Relaxed structures: amorphous SiO2/HfO2 with an oxide layer of 75% Ca and 25% U

Each slab has the added oxide between SiO2 below and HfO2 above. Learned potentials melted, quenched and relaxed it. DFT then relaxed only its middle, for up to 12 steps.

A slab (Ca6Hf24O108Si24U2), relaxed in r2SCAN:
164
Lattice="10.5 0 0 0 10.5 0 0 0 29" pbc="T T F"
O 7.792 6.409 5.345
O 9.318 0.576 5.459
O 4.4 3.028 5.535
O 6.5 4.325 5.498
O 5.131 6.697 5.453
O 0.735 9.336 5.483
O 9.634 3.344 5.629
O 1.735 3.892 5.72
O 2.828 7.731 5.742
O 7.236 1.981 5.784
O 10.344 5.91 5.836
Si 6.416 5.857 5.92
Si 8.843 1.992 6.119
Si 5.953 2.95 6.1
O 9.013 8.357 6.099
Si 0.259 4.372 6.239
Si 9.833 9.723 6.195
Si 9.035 6.769 6.301
Si 2.049 9.017 6.34
Si 3.193 3.701 6.448
O 2.794 10.474 6.448
Si 3.943 6.858 6.556
O 3.531 5.275 6.929
O 6.294 5.914 7.549
O 3.059 2.506 7.571
O 9.304 1.963 7.688
O 5.747 2.725 7.689
Si 2.815 0.906 7.8
O 4.352 7.884 7.792
O 1.593 8.544 7.823
O 9.842 10.011 7.795
O 0.318 4.396 7.867
O 8.743 6.346 7.873
Si 10.226 0.905 8.522
O 1.346 0.961 8.491
O 3.918 0.04 8.685
Si 7.461 5.685 8.651
O 7.516 4.09 8.968
Si 4.085 8.873 9.05
Si 6.292 3.002 9.198
Si 1.033 4.944 9.233
O 1.03 6.538 9.225
Si 1.334 8.076 9.321
O 2.584 4.567 9.488
O 7.158 6.836 9.761
O 6.855 1.669 9.905
O 5.049 3.65 10.002
O 2.766 8.524 9.986
O 9.904 0.812 10.128
O 5.235 8.577 10.102
O 0.107 8.738 10.11
O 0.146 4.485 10.507
O 7.493 9.599 10.479
Si 3.516 3.752 10.562
Si 6.726 8.158 10.6
O 2.775 2.357 10.752
Si 10.416 10.039 11.044
Si 6.889 0.546 11.119
Ca 3.456 0.402 11.421
O 8.445 5.435 11.647
O 5.509 0.286 11.804
O 1.299 10.373 11.77
Si 10.062 5.193 11.895
O 3.569 4.556 11.985
O 6.797 7.583 12.131
Ca 0.921 2.346 12.151
O 7.939 1.072 12.258
O 9.509 9.6 12.344
O 0.204 6.552 12.491
Si 7.332 6.068 12.648
O 6.024 5.113 12.722
O 10.293 4.044 12.989
Ca 0.918 8.491 13.249
Si 4.483 5.007 13.269
Si 8.807 0.251 13.355
O 2.794 1.568 13.407
O 10.02 1.242 13.822
O 4.026 6.466 13.822
O 7.962 6.382 14.086
O 4.358 3.942 14.51
O 8.177 10.026 14.608
Ca 9.972 5.543 14.667
Ca 6.947 8.227 14.741
U 3.338 2.046 15.188
O 1.527 3.309 15.284
O 1.925 8.674 15.256
O 1.684 5.896 15.455
Hf 3.322 7.312 15.507
O 4.994 1.397 15.64
Hf 10.327 2.124 15.606
O 4.943 8.588 15.602
O 9.138 3.718 15.66
O 1.628 0.817 16.011
O 3.558 5.841 17.043
O 9.642 0.918 17.062
Ca 5.346 4.356 17.143
U 1.679 4.701 17.071
O 3.282 3.112 17.236
O 7.164 5.706 17.166
O 10.321 5.831 17.16
O 7.124 8.377 17.249
Hf 1.741 9.7 17.279
O 7.13 3.069 17.396
O 3.275 8.3 17.439
O 10.402 8.742 17.447
Hf 5.199 9.43 17.419
O 0.159 3.253 17.522
Hf 8.639 4.415 17.574
O 3.746 0.296 17.765
O 6.66 0.278 17.835
Hf 8.574 9.784 17.813
O 1.472 0.593 18.795
Hf 7.01 6.912 18.801
Hf 3.253 1.885 18.924
Hf 7.036 1.896 18.935
O 1.72 5.852 18.854
Hf 10.439 7.159 18.864
Hf 10.393 1.797 18.962
O 5.237 5.884 19.037
Hf 3.527 6.949 18.955
O 8.761 5.884 19.141
O 5.186 8.445 19.238
O 8.734 0.582 19.346
O 5.141 2.686 19.31
O 1.708 3.098 19.428
O 8.728 3.169 19.358
O 1.659 8.337 19.38
O 8.686 8.396 19.352
O 3.435 1.953 21.034
O 6.936 1.954 21.036
O 10.438 1.952 21.035
O 3.438 7.205 21.026
O 6.939 7.204 21.028
O 10.437 7.204 21.026
O 3.434 4.479 21.221
O 6.936 4.48 21.224
O 10.438 4.479 21.224
O 3.442 9.732 21.223
O 6.94 9.733 21.221
O 10.437 9.731 21.224
Hf 1.686 3.362 21.517
Hf 5.185 3.364 21.514
Hf 8.686 3.364 21.515
Hf 1.69 8.616 21.507
Hf 5.19 8.616 21.507
Hf 8.688 8.615 21.51
Hf 3.44 0.699 22.617
Hf 6.939 0.7 22.618
Hf 10.438 0.699 22.618
Hf 3.437 5.952 22.61
Hf 6.937 5.952 22.612
Hf 10.439 5.951 22.612
O 1.685 1.992 22.992
O 5.183 1.996 22.99
O 8.689 1.994 22.99
O 1.688 4.802 23.041
O 5.185 4.806 23.036
O 8.686 4.804 23.039
O 1.686 7.244 22.979
O 5.188 7.247 22.982
O 8.69 7.245 22.984
O 1.69 10.05 23.037
O 5.192 10.053 23.039
O 8.686 10.051 23.042

A slab (Ca6Hf24O108Si24U2), relaxed in r2SCAN:
164
Lattice="10.5 0 0 0 10.5 0 0 0 29" pbc="T T F"
O 3.676 7.601 5.274
O 3.082 10.198 5.408
O 5.307 5.463 5.489
O 2.122 2.226 5.57
O 2.661 4.949 5.564
O 0.123 4.007 5.766
O 5.762 9.239 5.781
Si 3.829 6.07 5.871
O 0.396 0.261 5.998
O 7.866 4.524 6.023
O 7.292 7.121 6.014
Si 4.127 9.036 5.953
Si 1.979 0.696 6.146
O 8.884 2.026 6.124
Si 1.704 3.715 6.127
O 8.358 9.813 6.077
Si 9.169 3.607 6.448
Si 6.698 5.622 6.37
Si 7.172 8.71 6.447
Si 9.377 0.523 6.576
O 6.524 0.785 7.16
O 3.804 6.419 7.454
O 4.008 9.13 7.569
O 2.336 0.606 7.741
O 1.901 3.538 7.73
O 6.119 5.39 7.922
O 9.402 3.874 8.033
O 7.287 8.563 8.08
O 9.405 0.626 8.203
O 8.967 6.445 8.317
Si 5.95 1.515 8.373
O 5.742 3.061 8.583
Si 4.685 5.792 8.645
Si 3.455 10.267 8.565
Si 9.754 5.168 8.938
O 0.86 5.498 8.99
Si 8.414 7.812 8.991
O 4.608 0.813 9.088
Si 2.022 4.314 9.116
O 9.876 8.59 9.267
O 3.544 4.805 9.379
Si 8.688 0.973 9.629
O 7.122 1.272 9.722
O 5.017 6.855 9.798
O 2.816 9.452 9.78
Ca 7.207 3.641 9.982
O 0.763 0.57 10.121
O 1.515 3.217 10.227
O 9.439 2.288 10.31
Si 10.449 9.661 10.348
O 7.78 7.316 10.415
O 9.193 5.104 10.487
Si 0.523 2.064 10.785
O 8.957 10.272 10.805
Si 4.676 7.203 11.346
Si 2.589 9.197 11.354
Si 8.457 6.224 11.478
O 0.9 8.952 11.47
O 5.778 3.329 11.639
O 3.156 7.696 11.638
Ca 4.76 1.274 11.671
O 5.668 8.446 11.7
O 7.356 5.274 12.19
O 4.853 5.844 12.18
O 3.107 10.342 12.285
O 0.707 2.013 12.377
Si 5.857 4.641 12.527
O 9.199 7.247 12.45
U 7.416 9.029 12.732
O 6.325 0.081 13.158
O 3.707 2.469 13.416
Ca 0.22 8.44 13.657
O 1.6 4.497 13.855
O 6.914 7.634 13.85
Hf 1.669 2.627 13.993
O 5.591 4.254 14.109
O 8.805 9.649 14.136
Si 4.507 3.149 14.644
O 3.767 6.34 14.667
O 0.829 6.998 15.12
O 8.999 4.854 15.175
O 0.108 2.58 15.37
O 0.728 9.927 15.4
Ca 5.383 10.224 15.374
O 3.094 0.617 15.488
U 2.256 5.796 15.515
O 5.3 2.154 15.658
O 3.238 3.481 15.679
Ca 7.39 6.281 15.718
O 7.844 1.511 15.768
Hf 9.355 0.303 15.999
Si 9.939 3.954 16.042
Si 2.138 9.975 16.189
O 6.174 8.324 16.251
O 2.84 8.529 16.494
O 0.741 4.784 16.756
Hf 6.861 2.807 16.924
O 6.32 4.737 17
Hf 3.526 1.854 17.26
O 8.948 3.528 17.337
O 8.352 9.72 17.402
O 3.376 5.607 17.515
O 5.092 0.279 17.594
O 2.149 0.17 17.663
O 10.196 0.865 17.674
Hf 6.784 8.389 18.033
O 8.093 7.016 18.127
O 1.903 2.807 18.178
O 5.156 2.834 18.21
Hf 3.263 7.833 18.384
O 5.197 7.108 18.687
O 7.466 1.857 18.789
Hf 1.867 4.819 18.794
Hf 5.307 5.064 18.767
O 1.548 6.879 18.771
Hf 8.896 0.254 19.134
Hf 1.397 1.054 19.308
Hf 8.856 3.458 19.327
Hf 5.441 1.022 19.364
O 3.482 1.388 19.422
Ca 9.868 7.079 19.469
O 10.432 4.671 19.638
O 7.038 4.358 19.715
O 3.454 9.178 19.73
O 10.488 9.672 19.744
O 6.944 9.832 19.66
O 10.109 1.96 19.822
O 3.576 4.493 19.764
O 1.738 0.461 21.375
O 5.238 0.464 21.37
O 8.729 0.463 21.372
O 1.74 5.713 21.38
O 5.242 5.716 21.382
O 8.731 5.714 21.384
O 1.742 3.184 21.569
O 5.239 3.187 21.574
O 8.737 3.188 21.572
O 1.741 8.434 21.571
O 5.244 8.434 21.574
O 8.74 8.434 21.571
Hf 3.491 4.301 21.862
Hf 6.988 4.304 21.865
Hf 10.491 4.301 21.86
Hf 3.493 9.548 21.855
Hf 6.99 9.55 21.855
Hf 10.49 9.549 21.857
Hf 1.74 1.712 22.959
Hf 5.239 1.71 22.958
Hf 8.736 1.713 22.957
Hf 1.741 6.964 22.963
Hf 5.242 6.963 22.968
Hf 8.739 6.964 22.967
O 3.492 0.414 23.328
O 6.985 0.417 23.329
O 10.483 0.416 23.328
O 3.491 5.666 23.337
O 6.987 5.667 23.346
O 10.491 5.667 23.335
O 3.487 2.856 23.388
O 6.988 2.859 23.388
O 10.491 2.857 23.381
O 3.491 8.108 23.386
O 6.993 8.112 23.39
O 10.491 8.11 23.386

A slab (Ca6Hf24O108Si24U2), relaxed in r2SCAN:
164
Lattice="10.5 0 0 0 10.5 0 0 0 29" pbc="T T F"
O 2.317 4.683 5.094
O 4.77 3.497 5.288
O 10.159 4.002 5.257
O 4.715 6.122 5.365
O 7.372 3.883 5.647
Si 3.841 4.795 5.687
O 1.594 2.268 5.868
Si 1.159 3.825 5.883
O 6.919 7.622 5.899
O 6.469 1.469 6.12
O 2.811 0.039 6.241
Si 6.066 3.047 6.171
Si 8.874 3.632 6.208
O 8.157 9.908 6.241
Si 5.41 7.195 6.375
O 4.389 8.449 6.443
O 8.982 2.022 6.502
O 9.612 7.793 6.655
Si 7.846 0.887 6.798
Si 8.081 8.376 6.782
Si 2.26 1.358 7.017
Si 3.17 9.232 7.134
O 3.602 4.779 7.286
O 1.856 8.238 7.301
O 1.033 4.197 7.47
O 8.996 4.578 7.531
O 5.712 3.369 7.743
O 3.384 2.216 7.829
Si 0.318 7.854 7.776
O 5.585 6.609 7.89
O 1.217 0.791 8.12
Si 4.162 3.597 8.228
O 7.567 8.204 8.342
O 7.768 0.681 8.383
Si 10.361 4.846 8.384
O 0.245 6.421 8.55
O 3.718 9.927 8.51
O 10.392 9.069 8.752
Si 6.648 7.014 9.036
Si 0.869 10.279 9.378
O 5.529 1.263 9.515
O 7.62 5.851 9.68
Si 4.298 0.215 9.803
Si 7.141 1.253 9.754
O 4.009 4.045 9.751
O 10.1 4.169 9.826
O 7.71 2.792 9.942
O 10.386 0.723 10.332
O 1.853 9.495 10.338
O 3.187 1.247 10.439
O 5.897 7.142 10.485
Si 8.828 3.643 10.705
O 4.775 9.7 10.928
O 7.502 0.38 11.032
Si 6.914 5.876 11.245
Si 4.219 4.243 11.313
Ca 9.074 9.248 11.343
O 5.712 4.765 11.672
O 8.224 4.775 11.718
Ca 3.2 8.373 11.673
Si 0.016 1.401 11.815
O 9.592 2.759 11.872
O 3.033 5.244 11.859
Si 3.023 1.587 12.005
O 1.474 2.023 12.2
O 4.049 2.888 12.208
O 0.046 7.856 12.249
Ca 5.875 0.196 12.614
O 7.166 6.772 12.617
O 9.995 0.35 12.864
O 3.462 0.471 13.07
O 7.455 9.229 13.425
Ca 9.825 4.522 13.463
Si 2.789 5.421 13.479
O 2.088 6.887 13.621
Si 6.547 7.906 13.606
O 4.957 8.216 13.571
Si 0.531 7.599 13.732
O 6.693 2.307 13.791
O 4.346 5.51 14.023
O 1.956 4.271 14.259
O 9.971 6.537 14.428
U 6.034 3.923 14.46
O 0.778 8.909 14.638
O 7.882 4.683 14.745
Ca 9.212 10.019 14.686
Ca 2.376 10.394 14.948
O 4.468 2.911 15.112
O 6.69 7.285 15.145
U 4.456 7.025 15.842
Hf 8.52 6.407 15.969
O 3.673 8.721 16.02
Hf 2.859 3.633 16.134
O 1.997 1.845 16.163
O 5.616 5.132 16.173
O 2.989 5.765 16.183
O 9.096 8.305 16.281
O 10.052 0.503 16.59
O 9.881 5.244 16.797
Hf 0.698 1.611 17.744
O 4.108 3.531 17.835
O 7.405 6.332 17.811
Hf 9.831 9.282 17.769
O 1.537 3.721 17.932
O 7.059 3.46 18.039
O 4.659 6.884 18.053
O 1.864 6.835 18.179
Hf 5.779 4.936 18.308
O 8.118 10.029 18.311
Hf 0.416 5.523 18.408
O 1.252 10.236 18.355
O 9.777 2.288 18.908
O 9.845 7.537 18.881
O 4.727 10.277 18.98
Hf 2.976 3.575 19.526
Hf 3.201 6.763 19.546
Hf 6.659 10.272 19.529
Hf 8.245 3.273 19.583
Hf 8.17 6.738 19.633
Hf 2.886 10.29 19.614
O 9.424 5.039 19.665
O 4.349 5.022 19.849
O 2.192 1.683 19.893
O 1.807 5.134 20.113
O 6.943 5.088 20.12
O 7.034 1.614 20.177
O 6.964 8.401 20.174
O 2.323 8.518 20.181
O 3.074 3.314 21.777
O 8.325 3.311 21.781
O 3.07 6.821 21.775
O 8.322 6.81 21.779
O 3.076 10.312 21.773
O 8.327 10.306 21.781
O 0.549 3.314 21.969
O 5.801 3.313 21.975
O 0.545 6.815 21.969
O 5.797 6.813 21.972
O 0.55 10.313 21.968
O 5.802 10.312 21.974
Hf 1.667 1.563 22.258
Hf 6.917 1.562 22.267
Hf 1.663 5.066 22.26
Hf 6.913 5.064 22.265
Hf 1.666 8.564 22.257
Hf 6.915 8.562 22.265
Hf 4.329 3.312 23.361
Hf 9.581 3.311 23.362
Hf 4.326 6.814 23.36
Hf 9.579 6.812 23.361
Hf 4.329 10.311 23.359
Hf 9.584 10.309 23.361
O 3.038 1.565 23.73
O 8.29 1.564 23.736
O 3.034 5.068 23.731
O 8.288 5.064 23.735
O 3.037 8.569 23.731
O 8.288 8.561 23.738
O 0.23 1.561 23.782
O 5.478 1.562 23.787
O 0.228 5.063 23.784
O 5.475 5.063 23.788
O 0.23 8.563 23.784
O 5.477 8.56 23.787

A slab (Ca6Hf24O108Si24U2), relaxed in r2SCAN:
164
Lattice="10.5 0 0 0 10.5 0 0 0 29" pbc="T T F"
O 1.498 8.148 5.168
O 4.139 8.991 5.298
O 9.318 9.075 5.27
O 6.758 9.815 5.538
O 3.448 6.298 5.588
Si 2.994 7.885 5.771
Si 0.307 8.926 5.959
O 0.81 10.486 6.063
Si 5.265 9.789 6.224
Si 8.231 9.89 6.196
O 5.073 0.924 6.399
O 8.931 0.849 6.588
O 4.364 3.748 6.629
O 0.397 2.699 6.84
Si 3.603 5.219 6.849
Si 0.012 1.104 6.951
Si 4.455 2.186 7.236
O 2.082 4.79 7.279
O 2.952 1.601 7.434
O 2.825 8.132 7.379
O 10.45 8.149 7.378
O 5.263 8.869 7.601
O 8.076 9.159 7.629
Si 1.056 3.74 7.949
O 4.382 6.175 7.957
O 8.307 6.559 8.049
Si 4.171 7.804 8.237
Si 9.045 8.014 8.207
O 0.596 0.721 8.449
O 5.297 2.321 8.634
O 6.665 4.502 8.75
Si 2.056 1.378 8.767
O 10.365 4.466 8.756
O 1.798 2.931 9.169
Si 7.585 5.759 9.312
Si 6.112 3.24 9.656
O 3.945 8.023 9.805
O 9.361 8.233 9.765
O 2.855 0.594 9.872
O 7.249 2.28 10.32
Si 10.002 4.309 10.317
O 6.769 6.76 10.324
O 8.653 5.164 10.359
O 8.948 0.234 10.475
O 9.796 2.731 10.633
O 5.025 3.634 10.792
Si 8.607 1.719 10.991
Si 9.084 9.214 11.009
Si 3.152 0.596 11.44
O 0.484 4.907 11.441
Si 3.942 8.411 11.374
O 4.321 9.995 11.537
O 7.62 8.85 11.645
Si 6.751 7.468 11.804
O 2.464 8.18 12.031
O 10.316 8.989 12.025
O 3.492 1.993 12.148
O 5.164 7.666 12.117
O 1.8 0.165 12.227
O 7.001 4.539 12.161
Si 4.633 3.179 12.295
O 8.529 1.564 12.623
Si 1.284 9.146 12.7
O 3.939 4.41 13.091
Si 0.273 4.909 13.067
O 7.312 6.873 13.229
O 5.774 2.63 13.26
O 9.491 3.863 13.378
O 1.483 4.025 13.697
O 0.09 6.317 13.726
Ca 6.604 0.64 13.851
Si 9.212 2.328 13.947
U 7.151 4.599 13.951
O 4.332 10.214 14.18
Ca 2.105 1.197 14.344
O 1.262 9.22 14.288
Si 2.923 4.33 14.372
O 10.393 1.528 14.625
O 8.006 9.529 14.659
O 7.916 2.534 14.904
Hf 7.926 7.681 15.129
O 2.995 5.741 15.154
O 8.143 5.499 15.29
O 3.074 3.092 15.401
O 5.684 4.806 15.428
Ca 1.178 7.229 15.462
O 6.051 7.707 15.995
U 4.465 9.824 16.041
O 5.951 0.61 16.133
Ca 9.639 10.3 16.081
O 9.609 7.872 16.246
O 3.017 0.736 16.384
Hf 4.565 6.113 16.398
O 3.297 7.993 16.432
Ca 6.972 2.497 17.157
Hf 2.809 2.701 17.463
O 8.871 1.334 17.647
O 4.088 4.475 17.656
O 1.191 3.991 17.929
O 1.249 6.78 17.93
O 8.399 9.364 18.028
O 8.483 3.932 18.054
O 1.067 9.25 18.083
O 4.575 9.569 18.11
O 1.27 1.501 18.204
O 8.046 6.724 18.332
O 4.743 6.833 18.338
Ca 6.504 8.203 18.302
Hf 9.838 7.882 18.361
Hf 10.085 2.733 18.481
Hf 2.809 8.084 18.506
O 3.967 1.841 18.79
O 6.599 1.391 19.226
Hf 8.245 0.243 19.483
Hf 8.298 5.215 19.539
Hf 1.223 5.389 19.523
Hf 1.03 0.082 19.611
Hf 4.455 5.218 19.581
Hf 4.929 0.396 19.671
O 10.022 6.497 19.818
O 2.852 6.652 19.913
O 9.911 1.369 19.991
O 6.362 4.571 19.97
O 2.884 9.593 20.019
O 10.046 4.042 20.093
O 2.87 4.093 20.099
O 9.943 9.296 20.059
O 6.485 9.483 20.116
O 1.188 0.099 21.734
O 4.673 0.091 21.728
O 8.193 0.093 21.733
O 1.189 5.348 21.729
O 4.689 5.344 21.732
O 8.171 5.347 21.734
O 1.183 2.825 21.931
O 4.682 2.815 21.915
O 8.177 2.821 21.921
O 1.188 8.071 21.921
O 4.686 8.067 21.923
O 8.189 8.071 21.931
Hf 2.936 3.938 22.212
Hf 6.428 3.94 22.216
Hf 9.93 3.936 22.214
Hf 2.936 9.189 22.214
Hf 6.435 9.182 22.213
Hf 9.939 9.19 22.22
Hf 1.184 1.352 23.317
Hf 4.68 1.351 23.31
Hf 8.18 1.354 23.312
Hf 1.188 6.604 23.312
Hf 4.685 6.6 23.316
Hf 8.184 6.6 23.318
O 2.932 0.06 23.689
O 6.43 0.06 23.676
O 9.938 0.062 23.691
O 2.937 2.503 23.74
O 6.427 2.501 23.74
O 9.926 2.501 23.739
O 2.937 5.311 23.683
O 6.43 5.308 23.694
O 9.933 5.311 23.68
O 2.935 7.753 23.742
O 6.434 7.75 23.743
O 9.94 7.75 23.743

A slab (Ca6Hf24O108Si24U2), relaxed in r2SCAN:
164
Lattice="10.5 0 0 0 10.5 0 0 0 29" pbc="T T F"
O 9.98 6.447 5.138
O 8.835 9.25 5.158
O 1.002 4.284 5.484
O 8.344 1.584 5.565
Si 9.176 7.733 5.776
O 4.013 0.08 5.939
O 3.7 4.014 5.901
O 8.813 4.104 5.879
O 5.351 8.254 5.932
O 2.123 1.965 6.004
Si 10.143 5.045 5.978
O 7.734 7.048 5.968
Si 8.335 0.041 6.087
O 6.27 3.27 6.149
Si 2.203 3.553 6.309
Si 7.845 2.907 6.4
O 1.362 9.98 6.363
O 6.756 10.362 6.426
O 5.545 5.747 6.519
Si 2.582 0.539 6.591
Si 6.294 7.138 6.649
Si 5.262 9.753 6.555
Si 5.084 4.227 6.717
O 10.095 8.07 7.073
O 9.394 0.018 7.342
Si 0.196 9.522 7.428
O 10.331 5.324 7.58
O 1.98 3.914 7.897
O 7.871 2.614 8.015
O 4.989 9.603 8.142
O 2.798 0.661 8.191
O 6.611 7.559 8.196
O 4.756 4.007 8.287
Si 0.583 4.335 8.627
O 10.26 2.956 8.8
O 0.914 9.46 8.877
Si 6.002 8.75 9.089
Si 8.723 2.889 9.331
O 7.246 9.703 9.553
Si 2.154 10.465 9.615
Si 4.981 4.182 9.86
O 8.621 4.315 10.141
O 0.681 4.991 10.112
O 6.061 5.314 10.196
O 8.258 1.698 10.309
O 5.166 8.116 10.299
O 3.343 1.146 10.507
O 5.409 2.763 10.518
O 2.861 9.244 10.469
O 3.574 4.559 10.62
Si 7.547 0.292 10.694
O 0.913 0.589 10.667
Si 9.895 4.739 11.143
Si 4.741 1.478 11.232
Si 3.93 8.395 11.295
O 6.1 0.544 11.417
Ca 1.844 2.783 11.726
O 3.114 7.025 11.681
O 8.74 10.255 11.698
Si 10.453 10.345 11.773
Si 3.529 5.448 12.018
O 9.455 6.029 11.995
O 7.172 7.609 11.964
O 10.242 3.483 12.05
U 7.031 5.778 12.065
O 0.271 8.915 12.365
O 7.227 4.008 12.53
O 4.966 5.538 12.727
O 4.576 9.021 12.657
O 4.18 1.759 12.762
O 2.3 4.83 12.82
O 0.064 1.05 12.918
Ca 1.102 6.895 12.99
Ca 8.667 2.566 13.403
Ca 8.697 8.534 13.56
Si 5.092 9.037 14.225
Si 3.816 1.328 14.287
O 7.368 6.371 14.283
O 2.151 1.304 14.421
Si 0.534 0.98 14.483
O 6.661 9.368 14.729
O 4.329 10.386 14.78
O 4.694 7.665 14.917
O 10.383 10.094 14.974
O 10.329 2.284 15.145
O 1.918 6.93 15.051
O 4.319 2.493 15.245
O 7.461 2.802 15.39
O 9.488 7.238 15.364
Hf 3.665 6.219 15.902
U 7.65 6.397 16.147
O 5.619 5.143 16.237
O 9.356 4.911 16.271
Ca 2.14 2.733 16.502
O 2.145 4.888 16.461
Hf 0.583 6.226 16.48
Hf 5.781 3.119 16.592
Hf 9.075 2.952 16.744
Hf 6.783 9.943 16.875
Hf 10.187 9.754 16.973
O 1.109 0.703 17.233
O 8.37 8.682 17.192
O 8.669 0.866 17.278
O 0.766 8.136 17.307
O 5.844 1.125 17.474
O 3.543 7.06 17.58
O 5.839 8.458 17.649
O 4.027 2.941 17.82
O 7.447 3.217 17.96
O 7.671 6.303 17.975
O 0.232 2.994 18.052
O 0.47 5.994 18.483
O 3.735 10.032 18.839
Hf 0.557 1.238 19.116
Hf 4.155 1.433 19.084
Hf 4.148 8.139 19.116
O 10.443 9.804 19.068
O 7.238 10.069 19.098
Hf 7.539 1.53 19.16
Hf 7.495 8.125 19.306
Hf 0.57 7.841 19.352
Ca 1.381 4.398 19.609
O 2.288 1.94 19.852
O 9.319 1.794 19.963
O 5.799 1.911 20.01
O 5.805 7.337 19.967
O 2.412 7.362 19.966
O 9.233 7.384 19.974
O 0.574 3.333 21.588
O 4.072 3.332 21.591
O 7.577 3.337 21.594
O 0.578 8.583 21.601
O 4.087 8.586 21.599
O 7.583 8.588 21.604
O 0.579 0.809 21.782
O 4.078 0.81 21.789
O 7.579 0.813 21.795
O 0.578 6.062 21.787
O 4.078 6.063 21.786
O 7.578 6.063 21.793
Hf 2.327 1.927 22.073
Hf 5.827 1.928 22.08
Hf 9.33 1.928 22.076
Hf 2.329 7.178 22.081
Hf 5.83 7.179 22.085
Hf 9.33 7.182 22.086
Hf 0.576 4.592 23.171
Hf 4.075 4.592 23.173
Hf 7.577 4.593 23.177
Hf 0.58 9.846 23.178
Hf 4.08 9.844 23.18
Hf 7.58 9.845 23.185
O 2.325 3.303 23.541
O 5.825 3.303 23.547
O 9.327 3.304 23.545
O 2.326 0.496 23.604
O 5.827 0.495 23.609
O 9.333 0.496 23.606
O 2.327 5.742 23.602
O 5.824 5.742 23.608
O 9.329 5.743 23.606
O 2.332 8.554 23.55
O 5.83 8.556 23.555
O 9.33 8.555 23.558

A slab (Ca6Hf24O108Si24U2), relaxed in r2SCAN:
164
Lattice="10.5 0 0 0 10.5 0 0 0 29" pbc="T T F"
O 6.786 10.088 5.202
O 1.712 0.873 5.33
O 9.535 0.22 5.407
O 4.285 0.281 5.395
O 4.627 8.132 5.461
O 4.343 5.45 5.708
O 7.779 2.079 5.761
O 3.583 2.873 5.754
O 2.183 6.984 5.776
Si 5.308 9.598 5.812
Si 8.001 0.454 5.94
Si 3.167 1.306 5.963
Si 0.483 0.132 6.142
O 9.868 6.897 6.086
Si 3.774 6.914 6.173
O 8.024 4.979 6.353
O 0.832 9.074 6.415
Si 4.42 4.039 6.536
Si 0.841 7.464 6.564
Si 7.532 3.424 6.685
O 5.934 3.531 6.743
Si 8.569 6.41 6.975
O 7.524 7.674 7.217
O 5.565 9.463 7.409
O 7.997 10.326 7.469
O 0.487 0.898 7.588
O 3.092 1.121 7.568
O 3.866 6.94 7.817
O 8.294 2.97 8.036
Si 7.041 9.083 7.971
O 3.903 4.361 8.051
O 1.005 6.893 8.088
Si 1.804 0.98 8.533
O 9.058 6.115 8.486
Si 3.947 5.738 8.924
Si 10.358 6.746 9.206
O 1.7 10.118 9.439
O 7.091 8.852 9.513
O 1.835 2.164 9.625
Si 8.205 2.655 9.608
O 5.391 5.993 9.622
O 10.165 8.287 9.698
O 9.56 1.845 9.979
O 6.951 1.71 10.086
O 2.877 5.821 10.111
O 0.303 5.949 10.543
Si 0.802 9.243 10.457
O 8.189 3.939 10.594
Si 6.023 6.396 11.036
O 7.713 6.447 11.076
Si 1.863 2.416 11.219
Si 1.726 5.519 11.189
Ca 8.347 8.633 11.165
O 10.112 10.117 11.252
Si 9.779 1.19 11.436
O 1.615 3.959 11.446
O 1.656 8.454 11.494
Si 6.822 1.204 11.63
O 5.358 7.696 11.738
O 3.263 1.912 11.835
Si 7.724 4.915 11.796
O 6.451 10.151 11.785
O 6.078 5.012 11.928
O 0.638 1.754 12.074
O 8.373 1.344 12.257
O 5.779 2.132 12.428
O 2.118 6.034 12.704
Si 5.988 8.868 12.751
Si 4.283 2.496 12.964
O 3.909 4.078 13.153
O 8.459 4.712 13.191
Ca 2.867 8.337 13.272
O 7.378 8.322 13.332
O 4.809 9.39 13.677
Si 3.078 5.281 13.845
O 3.961 6.553 14.337
O 4.024 1.834 14.405
O 6.211 3.424 14.721
U 7.949 3.537 15.116
Ca 8.407 7.254 15.095
O 2.357 4.697 15.18
O 7.723 1.281 15.28
Ca 5.35 0.146 15.429
O 9.98 9.172 15.516
O 2.215 8.229 15.607
O 9.693 3.671 15.69
Hf 3.512 3.058 16.021
O 7.382 5.385 15.981
O 1.836 1.94 16.079
O 7.367 8.864 16.277
Hf 8.577 10.395 16.308
Hf 3.841 6.914 16.356
O 10.428 6.803 16.461
O 4.644 4.963 16.56
O 4.856 8.556 16.622
O 4.924 1.876 16.929
U 0.807 8.46 17.025
Ca 0.675 4.778 17.233
O 10.098 0.291 17.595
Hf 6.317 5.172 17.744
O 7.561 3.421 17.818
O 2.369 6.96 17.847
Hf 1.22 1.549 17.87
O 2.542 3.398 17.91
O 7.117 0.118 17.997
O 7.519 6.888 18.019
O 2.208 10.221 17.959
Hf 6.328 8.549 18.102
O 5.017 6.686 18.396
Hf 6.202 1.921 18.5
O 10.304 2.751 18.632
O 10.056 8.308 18.686
O 5.299 3.83 18.993
O 9.921 5.321 19.13
O 4.729 8.962 19.385
Hf 8.808 3.623 19.548
Ca 8.916 10.409 19.549
Hf 3.511 3.346 19.641
Hf 8.771 6.894 19.576
Hf 3.438 7.08 19.611
Hf 3.36 10.354 19.636
O 4.673 1.446 19.679
O 2.147 1.658 19.965
O 7.651 1.881 20.049
O 7.534 8.604 19.997
O 2.702 5.218 20.081
O 7.5 5.226 20.058
O 2.255 8.649 20.152
O 3.493 3.455 21.734
O 8.745 3.451 21.73
O 8.743 6.95 21.731
O 3.494 6.954 21.732
O 8.743 10.45 21.731
O 3.493 10.452 21.733
O 0.965 3.451 21.929
O 6.216 3.45 21.928
O 0.966 6.953 21.927
O 6.215 6.95 21.926
O 0.966 10.453 21.928
O 6.214 10.451 21.926
Hf 2.078 1.702 22.217
Hf 7.328 1.701 22.213
Hf 2.078 5.204 22.217
Hf 7.329 5.201 22.213
Hf 2.079 8.703 22.216
Hf 7.328 8.701 22.213
Hf 4.743 3.451 23.318
Hf 9.991 3.45 23.317
Hf 9.991 6.95 23.316
Hf 4.742 6.95 23.317
Hf 4.742 10.45 23.317
Hf 9.992 10.45 23.317
O 0.636 1.7 23.741
O 3.444 1.704 23.691
O 5.887 1.7 23.739
O 8.694 1.703 23.688
O 0.635 5.201 23.739
O 3.444 5.207 23.692
O 5.887 5.2 23.738
O 8.694 5.202 23.689
O 0.636 8.701 23.74
O 3.445 8.704 23.692
O 5.888 8.7 23.736
O 8.694 8.701 23.688
